Relaxed surfaces of NdMgAsO (P4/nmm)

Miller indices refer to the conventional cell with roughly a = 4.1 Å, c = 9.1 Å. A slab's termination, or an adsorbate's site, needn't be the most stable one. Unless it was free, the lattice is the bulk crystal's, which may come from another functional.

A (102) slab (8 As, 8 Mg, 8 Nd and 8 O atoms), relaxed in r2SCAN+rVV10:
32
Lattice="4.1453 0 0 0 12.2856 0 0 0 26.2271" pbc="T T F"
Mg 1.036 7.437 7.62
O 1.036 1.085 7.922
As 1.036 4.797 8.09
As 3.109 8.67 8.522
Nd 3.109 1.928 8.612
Nd 1.036 11.203 8.72
Mg 3.109 5.994 9.096
O 3.109 12.055 9.415
Mg 1.036 4.624 10.686
O 1.036 10.709 10.943
As 1.036 2.008 11.263
Nd 1.036 8.455 11.592
Nd 3.109 11.54 11.723
As 3.109 5.821 11.836
Mg 3.109 3.237 12.334
O 3.109 9.295 12.349
Mg 1.036 1.753 13.893
O 1.036 7.98 13.878
As 1.036 11.454 14.391
Nd 1.036 5.735 14.504
Nd 3.109 8.82 14.635
As 3.109 2.981 14.964
O 3.109 6.567 15.284
Mg 3.109 0.366 15.541
O 1.036 5.22 16.812
Mg 1.036 11.281 17.131
Nd 3.109 6.072 17.507
Nd 1.036 3.062 17.615
As 1.036 8.606 17.706
As 3.109 0.192 18.137
O 3.109 3.905 18.305
Mg 3.109 9.838 18.607

A (103) slab (10 As, 10 Mg, 10 Nd and 10 O atoms), relaxed in r2SCAN+rVV10 with the first 13 atoms held:
40
Lattice="4.1453 0 0 0 15.3901 0 0 0 27.8235" pbc="T T F"
Mg 3.109 1.154 12.644
O 1.036 8.849 12.644
As 3.109 3.787 12.737
Nd 1.036 6.515 12.961
Nd 3.109 9.508 13.548
As 1.036 12.237 13.772
O 3.109 7.174 13.865
Mg 1.036 14.869 13.865
O 1.036 5.5 15.086
Mg 3.109 13.195 15.086
As 3.109 0.437 15.179
Nd 1.036 3.166 15.403
Nd 3.109 6.159 15.99
O 1.036 0.249 7.961
Nd 1.036 13.433 8.254
Nd 3.109 0.936 8.849
Mg 1.036 6.259 8.844
As 1.036 3.605 8.867
O 3.109 13.903 9.043
As 3.109 7.304 9.953
Mg 3.109 4.592 10.133
O 1.036 12.098 10.132
Nd 1.036 9.733 10.569
Nd 3.109 12.779 11.214
As 1.036 0.203 11.305
Mg 1.036 2.905 11.4
O 3.109 10.47 11.357
O 3.109 3.813 16.249
As 1.036 8.868 16.284
Mg 1.036 11.516 16.431
O 1.036 2.083 17.455
As 3.109 12.55 17.585
Mg 3.109 9.865 17.839
Nd 1.036 15.2 17.868
Nd 3.109 2.791 18.322
O 3.109 0.523 18.693
Mg 1.036 7.843 18.783
As 1.036 5.135 18.908
Mg 3.109 6.141 20.072
As 3.109 8.717 20.189

A (101) slab (6 As, 6 Mg, 6 Nd and 6 O atoms), relaxed in r2SCAN+rVV10 with the first 8 atoms held:
24
Lattice="4.1453 0 0 0 9.9692 0 0 0 25.8754" pbc="T T F"
Nd 1.036 0.951 11.53
O 3.109 1.968 11.995
Mg 1.036 6.953 11.995
As 3.109 8.432 12.671
As 1.036 4.612 13.204
O 1.036 1.106 13.88
Mg 3.109 6.091 13.88
Nd 3.109 2.124 14.345
Nd 1.036 2.507 8.039
Mg 1.036 8.602 8.129
O 3.109 3.421 8.279
As 3.109 0.089 8.575
As 1.036 6.324 9.427
Mg 3.109 7.773 10.049
O 1.036 2.832 10.191
Nd 3.109 3.934 10.574
Nd 1.036 9.11 15.302
O 3.109 0.242 15.684
Mg 1.036 5.271 15.826
As 3.109 6.72 16.448
As 1.036 2.986 17.3
O 1.036 9.623 17.597
Mg 3.109 4.442 17.746
Nd 3.109 0.568 17.837
